Relaxed structures: Fm-3m Rh2P(100) on Cmcm ZrSi(010)

1 cell of Rh2P(100) on 1 of ZrSi(010), with [01-1] along [001]; the film is strained by −3.2% and −3.5% in the plane and +1.6% along its normal. The learned potential PET-MAD placed the film on the substrate, for up to three pairs of terminations. DFT then relaxed up to 6 Å on each side of the interface, with the rest of the substrate held and the rest of the film rigid, and the same atoms of each slab alone.

The interface (5 P, 10 Rh, 6 Si and 6 Zr atoms), relaxed in r2SCAN+rVV10:
27
Lattice="3.7506 0 0 0 3.7628 0 0 0 40.32" pbc="T T F"
Si 0.936 3.761 6.526
Zr 2.811 1.88 7.038
Zr 0.937 3.762 9.224
Si 2.812 1.882 9.825
Si 0.938 1.881 11.386
Zr 2.813 0 12.058
Zr 0.938 1.881 14.136
Si 2.813 0 14.808
Si 0.938 0.001 16.357
Zr 2.814 1.883 17.018
Zr 0.94 0.003 19.093
Si 2.815 1.885 19.908
Rh 2.816 0.004 21.377
Rh 0.94 1.886 21.381
P 0.941 0.005 22.8
Rh 2.817 0.006 24.191
Rh 0.942 1.887 24.189
P 2.817 1.888 25.581
Rh 2.817 0.007 26.981
Rh 0.942 1.888 26.983
P 0.942 0.006 28.377
Rh 2.817 0.006 29.758
Rh 0.942 1.887 29.755
P 2.817 1.889 31.165
Rh 2.818 0.007 32.557
Rh 0.942 1.888 32.561
P 0.942 0.007 33.858

The strained slab of Fm-3m Rh2P(100) alone (5 P and 10 Rh atoms), relaxed in r2SCAN+rVV10:
15
Lattice="3.7506 0 0 0 3.7628 0 0 0 25.6" pbc="T T F"
Rh 2.822 0.016 6.569
Rh 0.946 1.896 6.577
P 0.946 0.014 7.894
Rh 2.822 0.013 9.314
Rh 0.946 1.895 9.313
P 2.822 1.895 10.689
Rh 2.821 0.013 12.091
Rh 0.946 1.894 12.093
P 0.946 0.012 13.487
Rh 2.821 0.012 14.868
Rh 0.946 1.893 14.865
P 2.821 1.895 16.275
Rh 2.821 0.013 17.667
Rh 0.946 1.894 17.671
P 0.946 0.013 18.968
